Relaxed structures from a DFT study of these cases:
- an O vacancy with added 2 H near the interface of amorphous HfO2 on amorphous InGa3Zn2O8
- an O vacancy near the interface of amorphous HfO2 on amorphous InGa3Zn2O8

They can include metastable forms and reference structures, such as a clean host or a free molecule. Learned potentials proposed many of the starting structures, and made any amorphous part.

A periodic cell (Ga30H2Hf40In10O159Zn20, charge +2), relaxed in r2SCAN:
261
Lattice="11 0 0 0 11 0 0 0 25.96" pbc="T T T"
Ga 0.899 4.817 0.226
O 0.668 1.3 0.354
Ga 1.857 9.313 0.549
O 4.558 5.699 0.715
O 4.316 10.968 0.666
O 0.642 7.956 0.78
O 3.511 8.429 0.903
Zn 4.796 1.867 1.005
O 10.294 5.795 0.967
In 9.753 2.424 1.084
O 7.696 9.941 1.337
Zn 7.296 0.836 1.725
O 1.864 5.477 1.711
O 7.214 5.844 1.708
Zn 7.115 7.943 1.8
In 9.794 9.816 1.836
O 1.046 10.325 1.92
Ga 1.42 1.268 2.112
O 6.246 2.601 2.148
Zn 5.749 4.556 2.102
Ga 4.529 9.753 2.101
O 3.176 2 2.182
Ga 0.529 6.751 2.285
O 9.09 7.773 2.316
O 0.608 3.013 2.361
O 9.351 0.851 2.47
Ga 8.923 5.573 2.531
In 3.487 6.756 2.451
O 8.916 3.692 2.563
Zn 2.666 3.813 2.708
O 5.256 8.055 2.86
O 5.777 0.042 2.997
O 1.72 7.844 3.168
O 4.263 4.9 3.38
O 3.354 10.137 3.475
Zn 7.576 2.83 3.64
O 10.606 5.773 3.575
Zn 4.054 0.981 3.711
Ga 1.51 9.653 3.726
Ga 0.187 4.042 3.871
O 1.178 0.74 4.05
O 10.312 9.634 3.994
O 8.175 6.047 4.274
In 10.085 0.786 4.496
In 9.076 7.936 4.479
Ga 6.758 10.634 4.477
O 1.917 4.232 4.571
Ga 5.46 7.875 4.713
O 7.116 8.871 4.697
O 8.012 0.981 4.93
O 3.474 6.902 4.877
O 10.254 2.946 5.02
O 6.608 3.546 5.1
Ga 3.465 5.058 5.157
O 3.689 1.928 5.285
Ga 7.207 5.188 5.529
O 1.628 9.346 5.598
O 5.886 6.428 5.724
O 5.878 0.219 5.991
In 1.889 1.24 6.009
Zn 5.048 2.914 6.146
Ga 2.76 8.04 6.108
O 4.573 8.696 6.352
O 10.797 0.314 6.546
O 9.728 7.896 6.458
Zn 0.009 9.31 6.666
Ga 7.425 1.135 6.757
Ga 10.427 3.394 6.785
O 4.06 4.535 6.844
Ga 4.721 10.394 7.105
O 1.026 2.635 7.319
O 10.501 5.139 7.292
O 7.91 5.198 7.263
O 3.021 0.027 7.426
Zn 5.637 7.226 7.415
O 9.046 2.314 7.531
O 6.257 2.326 7.575
Ga 9.094 6.614 7.61
O 2.019 7.465 7.7
O 8.262 10.754 7.773
Ga 9.886 0.628 8.164
Zn 0.911 5.909 8.203
O 7.382 7.636 8.248
In 7.665 3.614 8.637
O 0.363 9.816 8.668
O 5.724 10.357 8.655
Ga 4.173 4.69 8.758
Ga 7.442 9.406 8.841
O 4.52 6.685 8.908
Ga 2.154 10.357 8.906
Zn 1.726 2.662 9.028
Zn 5.35 1.696 9.225
O 3.71 2.919 9.203
O 10.159 6.916 9.209
Ga 2.809 7.409 9.437
O 2.338 5.488 9.547
O 5.98 4.629 9.584
O 3.388 9.198 9.668
O 1.903 0.793 9.986
O 9.853 1.002 9.986
O 7.128 2.061 10.046
Ga 10.684 8.677 10.008
O 8.906 9.349 10.146
In 6.297 6.635 10.196
O 8.833 4.185 10.424
O 6.382 8.803 10.508
Ga 4.901 9.964 10.461
O 1.308 7.842 10.609
Ga 9.523 5.889 10.68
O 4.742 0.756 10.802
O 1.083 3.18 10.767
Ga 8.258 0.935 10.951
Zn 0.404 0.399 11.074
O 8.113 6.865 11.23
In 3.175 2.02 11.305
Ga 1.793 4.883 11.313
Zn 7.207 3.503 11.48
O 3.418 4.061 11.748
O 10.985 5.41 11.664
Ga 7.931 8.799 11.687
O 5.097 6.68 11.941
O 0.008 9.585 11.873
In 10.235 3.175 12.029
O 7.485 10.716 12.136
O 8.332 2.097 12.439
Ga 1.119 8.068 12.505
O 4.752 9.631 12.48
Ga 4.64 5.055 12.587
H 5.493 10.242 12.625
O 10.883 1.232 12.715
O 2.115 6.348 12.822
O 6.053 3.897 12.882
O 2.666 1 13.053
Zn 5.782 7.914 13.271
O 1.075 3.664 13.409
O 7.649 8.329 13.435
O 10.608 7.466 13.496
Zn 10.322 10.461 13.472
O 9.509 4.432 13.648
Zn 3.358 10.292 13.731
Hf 0.255 5.547 13.844
Hf 7.268 0.874 13.952
O 2.177 8.691 13.989
Hf 1.254 1.876 14.208
H 5.262 1.908 14.403
O 4.434 5.308 14.44
Zn 8.932 7.398 14.58
Hf 3.219 6.964 14.721
O 8.773 10.835 14.676
Hf 5.918 3.888 14.951
O 4.942 8.086 14.972
O 7.637 2.512 15.101
O 0.474 10.927 15.141
O 6.026 10.798 15.224
O 10.424 2.3 15.272
O 1.709 5.725 15.322
Hf 9.185 3.961 15.645
O 7.253 5.147 15.607
O 10.13 5.839 15.632
O 2.534 2.316 15.702
O 3.251 10.637 15.653
Hf 9.768 0.702 16.199
Hf 4.559 1.115 16.183
O 7.959 7.795 16.245
Hf 1.553 9.542 16.314
Hf 6.208 8.95 16.451
O 5.018 3.208 16.57
O 2.718 7.749 16.603
O 0.005 8.057 16.683
O 0.163 3.959 17.021
Hf 0.737 6.159 17.044
Hf 1.975 3.055 17.454
O 5.529 7.25 17.485
O 10.474 10.353 17.528
O 5.978 1.1 17.626
O 8.631 4.355 17.551
Hf 7.112 5.862 17.591
O 7.714 9.887 17.723
Hf 9.269 8.525 17.774
O 9.396 1.741 17.884
O 2.323 4.97 18.027
O 5.102 9.663 18.044
O 2.27 10.039 18.02
O 3.52 1.788 18.059
Hf 3.751 8.072 18.465
O 0.957 1.715 18.56
Hf 5.399 2.811 18.723
O 8.355 6.941 18.722
Hf 10.084 3.604 18.819
O 6.112 4.68 18.755
O 10.806 5.752 18.857
O 1.726 7.554 19.046
Hf 10.203 0.408 19.301
Hf 6.522 10.94 19.269
Hf 2.804 0.423 19.465
O 10.223 8.495 19.563
O 3.913 6.461 19.736
O 7.024 2.084 19.773
Hf 1.817 5.671 19.937
O 4.758 0.897 20.073
O 8.87 4.505 20.148
O 8.468 10.768 20.135
O 0.818 3.878 20.197
O 3.366 9.416 20.157
O 0.883 10.808 20.289
O 4.444 3.469 20.422
Hf 9.53 6.449 20.448
O 9.91 2.091 20.468
Hf 1.028 8.777 20.591
O 6.246 9.726 20.977
O 2.466 1.708 21.113
Hf 7.729 3.215 21.294
Hf 4.699 5.329 21.297
O 0.446 6.777 21.281
O 8.159 7.658 21.326
Hf 0.629 2.331 21.529
O 6.68 4.898 21.793
O 2.654 5.533 21.776
Hf 8.207 9.599 21.844
Hf 4.465 9.037 21.91
Hf 4.322 2.008 22.012
O 10.363 9.467 21.968
O 5.364 7.164 22.066
O 2.356 8.394 22.187
O 9.169 5.602 22.395
O 6.319 2.133 22.502
O 4.268 10.962 22.533
O 4.291 3.962 22.924
Hf 7.303 6.628 22.917
O 8.76 2.798 22.982
O 0.525 3.502 23.11
Hf 1.663 6.735 23.129
O 0.5 0.935 23.205
O 7.318 8.643 23.512
O 8.746 10.736 23.522
Hf 10.747 10.151 23.786
Hf 9.675 4.393 23.926
O 3.22 1.71 24.038
O 0.344 8.172 23.974
O 4.354 8.917 24.038
Hf 7.163 2.158 24.427
O 5.867 5.909 24.444
O 3.171 6.337 24.395
O 0.358 5.769 24.545
Hf 3.957 10.854 24.574
O 6.115 0.271 24.679
Hf 1.312 2.179 24.658
O 8.582 6.418 24.671
Hf 4.188 4.442 24.839
O 1.948 10.249 24.939
O 8.076 3.864 25.128
Hf 7.545 9.933 25.168
O 5.466 2.956 25.406
Hf 10.223 7.337 25.424
Hf 4.708 7.424 25.351
O 10.72 3.467 25.524
O 2.369 3.809 25.498
O 9.656 9.386 25.552
Zn 7.243 5.449 25.815
O 8.25 1.216 25.894
O 6.381 8.317 25.95

A periodic cell (Ga30H2Hf40In10O159Zn20, charge +2), relaxed in r2SCAN:
261
Lattice="11 0 0 0 11 0 0 0 25.96" pbc="T T T"
O 6.303 8.406 0.016
Ga 0.864 4.855 0.217
O 0.619 1.325 0.353
Ga 1.819 9.354 0.549
O 4.508 5.748 0.73
O 4.272 10.989 0.657
O 0.592 8.007 0.791
O 3.458 8.465 0.917
Zn 4.764 1.889 0.994
O 10.269 5.83 0.951
In 9.724 2.442 1.083
O 7.695 9.967 1.347
Zn 7.276 0.86 1.732
O 1.833 5.504 1.704
O 7.181 5.877 1.714
Zn 7.091 7.977 1.8
In 9.785 9.834 1.841
O 1.024 10.359 1.922
Ga 1.395 1.293 2.111
O 6.223 2.613 2.139
Zn 5.731 4.571 2.107
Ga 4.501 9.77 2.093
O 3.15 2.021 2.168
Ga 0.507 6.779 2.281
O 9.069 7.791 2.314
O 0.586 3.033 2.363
O 9.338 0.873 2.47
O 8.891 3.72 2.545
Ga 8.902 5.601 2.521
In 3.462 6.764 2.476
Zn 2.639 3.832 2.7
O 5.23 8.072 2.856
O 5.763 0.052 2.98
O 1.7 7.864 3.169
O 4.248 4.886 3.372
O 3.339 10.162 3.471
Zn 7.57 2.845 3.624
O 10.59 5.793 3.565
Zn 4.047 1.004 3.69
Ga 1.501 9.672 3.728
Ga 0.177 4.066 3.875
O 1.179 0.754 4.048
O 10.315 9.647 3.995
O 8.17 6.06 4.268
In 10.093 0.804 4.497
In 9.079 7.944 4.476
Ga 6.752 10.634 4.451
O 1.906 4.246 4.571
Ga 5.468 7.869 4.7
O 7.117 8.871 4.671
O 8.025 0.96 4.925
O 3.464 6.874 4.858
O 10.242 2.962 5.014
O 6.61 3.551 5.08
Ga 3.477 5.028 5.161
O 3.695 1.951 5.262
Ga 7.215 5.185 5.52
O 1.64 9.339 5.596
O 5.886 6.417 5.705
O 5.888 0.203 5.975
In 1.92 1.217 6.006
Zn 5.081 2.879 6.142
Ga 2.756 8.013 6.091
O 4.577 8.663 6.33
O 9.741 7.894 6.448
O 10.832 0.323 6.54
Zn 0.014 9.317 6.648
Ga 7.473 1.068 6.753
Ga 10.47 3.376 6.78
O 4.101 4.507 6.838
Ga 4.745 10.348 7.095
O 7.931 5.187 7.248
O 1.079 2.639 7.305
O 10.53 5.124 7.281
O 3.055 0.015 7.405
Zn 5.649 7.209 7.4
O 6.326 2.297 7.541
O 9.121 2.285 7.549
Ga 9.132 6.593 7.591
O 2.054 7.408 7.684
O 8.337 10.736 7.793
Ga 9.964 0.607 8.2
Zn 0.946 5.864 8.22
O 7.398 7.614 8.24
In 7.723 3.575 8.596
O 0.399 9.828 8.641
O 5.783 10.355 8.606
Ga 4.23 4.632 8.758
Ga 7.455 9.393 8.845
O 4.571 6.602 8.894
Ga 2.21 10.321 8.892
Zn 1.766 2.635 9.017
Zn 5.501 1.457 9.123
O 3.784 2.844 9.135
O 10.2 6.89 9.186
Ga 2.859 7.367 9.415
O 6.058 4.552 9.627
O 2.367 5.445 9.565
O 3.474 9.149 9.56
O 1.992 0.754 9.989
O 9.977 0.997 10.046
O 7.244 1.943 9.979
Ga 10.725 8.678 9.972
O 8.951 9.314 10.124
In 6.369 6.609 10.151
O 8.883 4.124 10.395
O 6.438 8.8 10.498
Ga 9.571 5.838 10.633
O 1.339 7.827 10.562
Ga 4.879 9.865 10.655
O 4.904 0.691 10.774
O 1.143 3.129 10.767
Ga 8.35 0.854 10.952
In 3.379 2.01 11.143
Zn 0.541 0.448 11.172
O 8.174 6.815 11.207
Zn 7.197 3.389 11.348
Ga 1.844 4.825 11.359
O 3.534 4.043 11.675
O 10.988 5.315 11.659
Ga 7.976 8.735 11.681
O 0.104 9.608 11.821
O 5.195 6.645 11.886
In 10.287 3.082 11.972
O 7.747 10.629 12.19
O 8.349 2.056 12.438
Ga 1.144 8.043 12.45
O 4.485 9.367 12.379
Ga 4.697 5.078 12.534
O 6.112 3.875 12.849
O 2.111 6.344 12.781
O 2.982 1.086 12.946
O 0.095 1.284 12.903
Zn 5.686 8.07 13.164
O 1.292 3.755 13.375
O 10.592 7.428 13.382
O 7.591 8.25 13.406
Zn 10.395 10.35 13.442
H 6.722 4.247 13.551
Zn 3.416 10.27 13.587
O 9.652 4.169 13.705
Hf 0.195 5.51 13.813
Hf 7.493 0.708 13.999
O 2.095 8.661 14.025
Hf 1.698 2.013 14.113
O 4.254 5.293 14.339
Zn 8.973 7.535 14.549
Hf 3.115 6.987 14.678
O 8.88 10.595 14.706
H 5.623 1.973 14.945
O 4.909 7.952 14.949
O 6.968 4.539 15.134
O 0.32 10.575 15.11
O 6.091 10.659 15.202
O 8.503 2.044 15.257
O 1.586 5.759 15.313
Hf 5.061 3.811 15.382
O 3.01 10.819 15.413
O 3.188 2.813 15.519
O 9.934 5.895 15.524
Hf 8.826 4.078 15.606
O 0.634 1.961 15.842
Hf 9.954 0.824 16.093
O 7.968 7.835 16.202
Hf 1.499 9.434 16.195
Hf 4.612 0.557 16.389
Hf 6.187 8.782 16.353
O 2.699 7.731 16.579
O 10.9 8.069 16.751
O 10.883 4.042 16.968
Hf 0.5 6.111 16.996
Hf 1.804 2.985 17.22
O 5.244 4.159 17.259
O 8.281 4.429 17.541
O 4.743 9.85 17.489
O 5.471 7.299 17.617
O 10.014 10.411 17.552
O 6.008 1.279 17.684
Hf 9.083 8.538 17.826
O 3.474 1.816 17.895
O 9.502 1.88 17.851
O 7.358 9.695 17.947
O 2.104 10.138 17.907
O 2.075 4.87 17.966
Hf 6.76 5.707 18.062
Hf 3.603 8.117 18.446
O 1.016 1.788 18.651
Hf 9.966 3.704 18.832
O 8.138 6.936 18.803
Hf 5.246 2.835 18.914
O 10.661 5.807 18.854
O 1.647 7.603 19.058
Hf 6.551 0.069 19.344
Hf 10.144 0.524 19.258
Hf 2.675 0.503 19.391
O 6.06 4.771 19.603
O 3.803 6.438 19.634
O 10.087 8.441 19.596
O 6.95 2.151 19.861
Hf 1.748 5.687 19.897
O 4.667 0.975 20.006
O 3.439 9.484 20.026
O 8.729 4.573 20.141
O 0.793 10.784 20.208
O 8.447 10.856 20.156
O 0.654 3.971 20.255
O 9.828 2.168 20.46
O 4.128 3.457 20.475
Hf 9.436 6.497 20.48
Hf 0.868 8.787 20.59
O 6.207 9.824 20.972
O 2.346 1.65 21.15
Hf 4.683 5.346 21.257
O 0.372 6.788 21.288
Hf 7.623 3.333 21.368
O 8.089 7.71 21.385
Hf 0.543 2.392 21.526
O 2.614 5.602 21.73
Hf 4.4 9.081 21.87
Hf 8.151 9.655 21.872
O 5.298 7.213 21.999
O 10.297 9.491 21.98
Hf 4.184 2.049 22.074
O 6.589 4.919 22.078
O 2.309 8.446 22.095
O 9.093 5.622 22.409
O 6.207 2.181 22.52
O 4.212 10.991 22.522
O 4.203 4.013 22.941
O 8.686 2.835 22.998
Hf 7.236 6.687 22.971
O 0.462 3.537 23.125
Hf 1.637 6.778 23.098
O 0.424 0.978 23.214
O 7.231 8.725 23.529
O 8.705 10.783 23.531
Hf 10.707 10.19 23.799
Hf 9.624 4.428 23.94
O 3.161 1.73 24.031
O 0.335 8.216 23.966
O 4.285 8.939 24.012
Hf 7.09 2.206 24.434
O 3.116 6.387 24.397
O 0.319 5.806 24.522
O 5.806 5.997 24.485
Hf 3.914 10.87 24.567
O 6.059 0.317 24.68
Hf 1.253 2.211 24.659
O 8.533 6.486 24.691
Hf 4.134 4.509 24.848
O 1.899 10.286 24.936
O 8.03 3.905 25.147
Hf 7.506 9.996 25.185
O 5.408 3.01 25.412
Hf 10.204 7.373 25.412
Hf 4.646 7.485 25.374
O 10.677 3.502 25.53
O 2.324 3.839 25.49
O 9.625 9.42 25.54
Zn 7.194 5.488 25.824
O 8.194 1.245 25.888

A periodic cell (Ga30H2Hf40In10O159Zn20, charge +2), relaxed in r2SCAN:
261
Lattice="11 0 0 0 11 0 0 0 25.96" pbc="T T T"
O 6.309 8.398 0.007
Ga 0.856 4.852 0.224
O 0.621 1.325 0.359
Ga 1.818 9.352 0.551
O 4.511 5.744 0.723
O 4.276 10.987 0.654
O 0.598 7.998 0.779
O 3.461 8.466 0.91
Zn 4.762 1.888 0.993
O 10.261 5.831 0.956
In 9.716 2.443 1.086
O 7.688 9.97 1.339
Zn 7.269 0.861 1.73
O 1.831 5.505 1.703
O 7.18 5.881 1.714
Zn 7.091 7.981 1.799
In 9.778 9.841 1.843
O 1.018 10.357 1.922
Ga 1.392 1.295 2.116
O 6.221 2.613 2.14
Zn 5.736 4.571 2.114
Ga 4.501 9.772 2.094
O 3.148 2.023 2.166
Ga 0.504 6.782 2.279
O 9.07 7.801 2.313
O 0.582 3.037 2.363
O 9.33 0.877 2.474
O 8.885 3.722 2.545
Ga 8.9 5.602 2.522
In 3.461 6.768 2.471
Zn 2.639 3.835 2.697
O 5.23 8.076 2.853
O 5.763 0.054 2.986
O 1.699 7.868 3.161
O 4.247 4.895 3.367
O 3.334 10.168 3.466
Zn 7.571 2.845 3.629
O 10.589 5.797 3.566
Zn 4.049 1.009 3.689
Ga 1.498 9.673 3.728
Ga 0.176 4.07 3.875
O 1.176 0.761 4.048
O 10.31 9.655 3.999
O 8.168 6.066 4.265
In 10.093 0.809 4.506
In 9.077 7.949 4.479
Ga 6.751 10.644 4.461
O 1.907 4.249 4.565
Ga 5.465 7.877 4.699
O 7.115 8.879 4.669
O 8.026 0.969 4.931
O 3.465 6.884 4.857
O 10.234 2.971 5.015
O 6.609 3.562 5.079
Ga 3.476 5.037 5.155
O 3.702 1.964 5.257
Ga 7.217 5.193 5.524
O 1.634 9.339 5.594
O 5.892 6.431 5.708
O 5.894 0.214 5.988
In 1.922 1.241 6.002
Zn 5.086 2.887 6.146
Ga 2.756 8.02 6.095
O 4.576 8.676 6.326
O 9.739 7.902 6.451
O 10.836 0.337 6.552
Zn 0.01 9.328 6.652
Ga 7.484 1.079 6.762
Ga 10.461 3.389 6.782
O 4.106 4.52 6.826
Ga 4.742 10.359 7.099
O 7.937 5.192 7.249
O 1.085 2.673 7.286
O 10.528 5.136 7.287
O 3.05 0.029 7.392
Zn 5.656 7.228 7.401
O 6.335 2.309 7.548
O 9.125 2.292 7.563
Ga 9.133 6.603 7.602
O 2.047 7.426 7.686
O 8.341 10.744 7.804
Ga 9.969 0.609 8.226
Zn 0.941 5.883 8.223
O 7.408 7.622 8.242
In 7.731 3.589 8.613
O 0.382 9.838 8.649
O 5.784 10.355 8.61
Ga 4.239 4.657 8.743
O 4.568 6.627 8.887
Ga 7.469 9.399 8.852
Ga 2.194 10.342 8.876
Zn 1.741 2.663 9.006
Zn 5.519 1.48 9.127
O 3.772 2.875 9.11
O 10.205 6.903 9.201
Ga 2.857 7.388 9.419
O 3.465 9.171 9.53
O 6.055 4.575 9.599
O 2.364 5.473 9.565
O 1.966 0.779 9.961
O 7.25 1.964 10.006
Ga 10.728 8.692 9.998
O 9.972 1.002 10.076
O 8.953 9.328 10.145
In 6.371 6.618 10.153
O 8.9 4.137 10.407
O 6.447 8.811 10.493
O 1.35 7.855 10.589
Ga 4.886 9.882 10.599
Ga 9.579 5.853 10.655
O 4.891 0.708 10.753
O 1.148 3.152 10.765
Ga 8.345 0.868 10.994
In 3.373 2.052 11.095
Zn 0.559 0.453 11.196
O 8.173 6.826 11.217
Ga 1.849 4.85 11.347
Zn 7.238 3.402 11.384
O 3.537 4.071 11.674
O 0.006 5.33 11.672
Ga 7.965 8.753 11.694
O 5.152 6.685 11.857
O 0.091 9.618 11.851
In 10.302 3.084 11.995
O 7.734 10.642 12.232
O 4.48 9.361 12.32
O 8.338 2.065 12.478
Ga 4.688 5.119 12.532
Ga 1.145 8.064 12.483
O 6.172 4.019 12.825
O 2.126 6.36 12.805
O 2.947 1.111 12.856
O 0.081 1.283 12.921
Zn 5.672 8.082 13.146
O 1.287 3.736 13.403
O 10.598 7.419 13.388
O 7.576 8.252 13.416
Zn 10.286 10.397 13.427
H 6.759 4.399 13.536
Zn 3.507 10.342 13.503
O 9.649 4.199 13.699
Hf 0.222 5.505 13.83
Hf 7.406 0.745 14.065
Hf 1.731 1.988 14.125
O 2.091 8.649 14.087
O 4.274 5.272 14.351
Zn 8.991 7.537 14.526
H 5.775 2.052 14.66
Hf 3.143 6.973 14.7
O 8.804 10.609 14.768
O 4.926 7.956 14.941
O 0.263 10.533 15.085
O 6.982 4.609 15.17
O 2.978 10.901 15.237
O 8.496 2.065 15.281
Hf 5.099 3.762 15.348
O 1.617 5.749 15.336
O 5.973 10.671 15.291
O 3.198 2.814 15.52
O 9.97 5.897 15.544
Hf 8.828 4.093 15.596
O 0.643 1.915 15.851
Hf 9.938 0.814 16.099
Hf 1.52 9.452 16.105
O 8.02 7.837 16.182
Hf 6.246 8.78 16.32
Hf 4.354 0.358 16.635
O 2.738 7.751 16.595
O 10.963 8.089 16.748
O 10.904 4.028 16.965
Hf 0.525 6.122 17.005
Hf 1.792 2.998 17.21
O 5.287 4.103 17.237
O 8.322 4.395 17.55
O 5.513 7.234 17.565
O 4.845 9.708 17.639
O 10.077 10.402 17.563
O 5.918 1.23 17.653
O 2.377 10.401 17.669
Hf 9.121 8.526 17.817
O 3.449 1.872 17.945
O 9.484 1.857 17.862
O 7.42 9.697 17.917
O 2.087 4.871 17.975
Hf 6.781 5.662 18.037
Hf 3.664 8.03 18.449
O 0.987 1.836 18.68
Hf 9.979 3.686 18.822
O 10.672 5.792 18.848
O 8.157 6.914 18.775
Hf 5.241 2.816 18.895
O 1.666 7.593 19.027
Hf 6.533 0.033 19.31
Hf 10.125 0.517 19.263
Hf 2.642 0.539 19.431
O 6.071 4.74 19.593
O 3.828 6.392 19.631
O 10.106 8.409 19.594
O 6.94 2.106 19.831
Hf 1.749 5.67 19.901
O 4.636 0.943 20.007
O 3.357 9.448 20.012
O 8.742 4.553 20.143
O 0.812 10.716 20.093
O 8.431 10.835 20.142
O 0.646 3.983 20.281
O 9.812 2.157 20.482
O 4.137 3.433 20.48
Hf 9.439 6.486 20.466
Hf 0.903 8.754 20.586
O 6.189 9.8 20.946
O 2.311 1.655 21.184
Hf 7.623 3.3 21.339
Hf 4.699 5.317 21.264
O 0.385 6.772 21.278
O 8.087 7.703 21.366
Hf 0.515 2.423 21.553
O 2.626 5.597 21.73
Hf 4.382 9.068 21.857
Hf 8.148 9.644 21.855
O 5.297 7.201 21.985
O 10.309 9.515 21.953
Hf 4.181 2.038 22.079
O 6.607 4.901 22.07
O 2.308 8.427 22.118
O 9.108 5.639 22.409
O 6.206 2.163 22.506
O 4.192 10.976 22.513
O 4.209 4.001 22.945
O 8.682 2.845 22.991
Hf 7.242 6.681 22.959
O 0.462 3.56 23.147
Hf 1.628 6.756 23.104
O 0.411 0.988 23.223
O 7.239 8.715 23.519
O 8.702 10.774 23.517
Hf 10.701 10.187 23.786
Hf 9.61 4.44 23.948
O 0.31 8.205 23.947
O 3.161 1.721 24.037
O 4.294 8.931 24
Hf 7.088 2.204 24.427
O 3.113 6.381 24.398
O 0.315 5.806 24.536
O 5.805 5.992 24.474
Hf 3.912 10.858 24.564
O 6.056 0.311 24.667
Hf 1.252 2.21 24.669
O 8.532 6.47 24.69
Hf 4.133 4.505 24.854
O 1.898 10.276 24.932
O 8.02 3.9 25.151
Hf 7.504 9.993 25.176
O 5.406 3.003 25.409
Hf 10.197 7.378 25.413
Hf 4.649 7.481 25.367
O 10.669 3.5 25.534
O 2.322 3.837 25.496
O 9.623 9.423 25.535
Zn 7.185 5.487 25.824
O 8.189 1.241 25.879
